Relaxed surfaces of SrCaAg2 (Pmma)

Miller indices refer to the conventional cell with roughly a = 4.8 Å, b = 4.2 Å, c = 11.7 Å. A slab's termination, or an adsorbate's site, needn't be the most stable one. Unless it was free, the lattice is the bulk crystal's, which may come from another functional.

A (010) slab (8 Ag, 4 Ca and 4 Sr atoms), relaxed in RPBE with the first 8 atoms held:
16
Lattice="4.8529 0 0 0 11.9415 0 0 0 21.9135" pbc="T T F"
Sr 3.64 1.769 9.871
Ag 3.64 5.142 9.871
Ag 1.213 6.8 9.871
Sr 1.213 10.173 9.871
Ag 1.213 0.894 12.042
Ca 1.213 4.393 12.042
Ca 3.64 7.548 12.042
Ag 3.64 11.047 12.042
Ag 1.213 0.919 7.724
Ag 3.64 11.023 7.724
Ca 1.213 4.292 7.979
Ca 3.64 7.649 7.979
Sr 3.64 1.791 14.122
Ag 3.64 5.146 14.056
Ag 1.213 6.796 14.056
Sr 1.213 10.151 14.122

A (010) slab (8 Ag, 4 Ca and 4 Sr atoms), relaxed in RPBE with the first 8 atoms held:
16
Lattice="4.8529 0 0 0 11.9415 0 0 0 21.9135" pbc="T T F"
Ag 1.213 0.919 6.474
Ag 3.64 11.023 6.474
Ca 1.213 4.292 6.729
Ca 3.64 7.649 6.729
Sr 3.64 1.769 8.621
Ag 3.64 5.142 8.621
Ag 1.213 6.8 8.621
Sr 1.213 10.173 8.621
Ca 1.213 4.342 10.761
Ca 3.64 7.599 10.761
Ag 1.213 0.888 10.93
Ag 3.64 11.053 10.93
Ag 3.64 5.161 12.749
Ag 1.213 6.78 12.749
Sr 3.64 1.818 12.95
Sr 1.213 10.124 12.95

A (010) slab (8 Ag, 4 Ca and 4 Sr atoms), relaxed in RPBE with the first 8 atoms held:
16
Lattice="4.8529 0 0 0 11.9415 0 0 0 21.9135" pbc="T T F"
Sr 3.64 1.791 6.541
Sr 1.213 10.151 6.541
Ag 3.64 5.146 6.608
Ag 1.213 6.796 6.608
Ag 1.213 0.894 8.621
Ca 1.213 4.393 8.621
Ca 3.64 7.548 8.621
Ag 3.64 11.047 8.621
Sr 3.64 1.699 10.845
Ag 3.64 5.11 10.84
Ag 1.213 6.832 10.84
Sr 1.213 10.243 10.845
Ca 1.213 4.274 12.692
Ca 3.64 7.668 12.692
Ag 1.213 0.918 13.024
Ag 3.64 11.023 13.024

A (010) slab with H added as an adsorbate (16 Ag, 8 Ca, 1 H and 8 Sr atoms), relaxed in RPBE with the first 16 atoms held:
33
Lattice="9.7059 0 0 0 11.9415 0 0 0 21.9135" pbc="T T F"
Sr 3.64 1.791 6.541
Sr 8.493 1.791 6.541
Sr 1.213 10.151 6.541
Sr 6.066 10.151 6.541
Ag 3.64 5.146 6.608
Ag 8.493 5.146 6.608
Ag 1.213 6.796 6.608
Ag 6.066 6.796 6.608
Ag 1.213 0.894 8.621
Ag 6.066 0.894 8.621
Ca 1.213 4.393 8.621
Ca 6.066 4.393 8.621
Ca 3.64 7.548 8.621
Ca 8.493 7.548 8.621
Ag 3.64 11.047 8.621
Ag 8.493 11.047 8.621
Ag 1.213 6.864 10.582
Ag 3.647 5.137 10.847
Ag 8.486 5.137 10.848
Sr 1.213 10.284 10.804
Sr 3.636 1.738 10.873
Sr 8.496 1.738 10.873
Sr 6.066 10.162 10.939
Ag 6.067 6.84 10.98
Ca 6.066 4.293 12.725
Ca 1.214 4.468 12.752
Ca 3.268 7.565 12.824
Ca 8.866 7.564 12.826
Ag 6.066 0.879 13.018
Ag 1.213 0.968 13.025
Ag 3.582 11.011 13.033
Ag 8.55 11.011 13.032
H 1.215 6.598 13.774

A (010) slab with H added as an adsorbate (16 Ag, 8 Ca, 1 H and 8 Sr atoms), relaxed in RPBE with the first 16 atoms held:
33
Lattice="9.7059 0 0 0 11.9415 0 0 0 21.9135" pbc="T T F"
Ag 1.213 0.919 6.474
Ag 6.066 0.919 6.474
Ag 3.64 11.023 6.474
Ag 8.493 11.023 6.474
Ca 1.213 4.292 6.729
Ca 6.066 4.292 6.729
Ca 3.64 7.649 6.729
Ca 8.493 7.649 6.729
Sr 3.64 1.769 8.621
Sr 8.493 1.769 8.621
Ag 3.64 5.142 8.621
Ag 8.493 5.142 8.621
Ag 1.213 6.8 8.621
Ag 6.066 6.8 8.621
Sr 1.213 10.173 8.621
Sr 6.066 10.173 8.621
Ca 3.64 7.563 10.725
Ag 3.64 11.028 10.732
Ca 1.22 4.338 10.772
Ca 6.06 4.337 10.772
Ca 8.492 7.636 10.794
Ag 1.211 0.892 10.939
Ag 6.069 0.891 10.939
Ag 8.493 11.018 11.054
Ag 8.493 5.203 12.747
Ag 3.64 5.122 12.77
Ag 1.24 6.804 12.759
Ag 6.04 6.803 12.76
Sr 3.642 1.66 13.015
Sr 8.495 1.833 12.976
Sr 1.489 10.192 13.049
Sr 5.792 10.192 13.05
H 3.64 11.234 14.044

A (010) slab with H added as an adsorbate (16 Ag, 8 Ca, 1 H and 8 Sr atoms), relaxed in RPBE with the first 16 atoms held:
33
Lattice="9.7059 0 0 0 11.9415 0 0 0 21.9135" pbc="T T F"
Sr 3.64 1.791 6.541
Sr 8.493 1.791 6.541
Sr 1.213 10.151 6.541
Sr 6.066 10.151 6.541
Ag 3.64 5.146 6.608
Ag 8.493 5.146 6.608
Ag 1.213 6.796 6.608
Ag 6.066 6.796 6.608
Ag 1.213 0.894 8.621
Ag 6.066 0.894 8.621
Ca 1.213 4.393 8.621
Ca 6.066 4.393 8.621
Ca 3.64 7.548 8.621
Ca 8.493 7.548 8.621
Ag 3.64 11.047 8.621
Ag 8.493 11.047 8.621
Ag 8.481 5.101 10.749
Ag 1.225 6.841 10.749
Sr 8.507 1.708 10.843
Sr 1.198 10.233 10.843
Sr 3.6 1.74 10.874
Ag 3.607 5.121 10.901
Ag 6.099 6.82 10.901
Sr 6.106 10.202 10.874
Ca 6.062 4.256 12.673
Ca 3.644 7.685 12.673
Ca 1.044 4.461 12.87
Ca 8.662 7.48 12.87
Ag 1.192 0.931 13.037
Ag 6.074 0.898 12.993
Ag 3.632 11.043 12.993
Ag 8.514 11.01 13.037
H 0 5.971 14.139
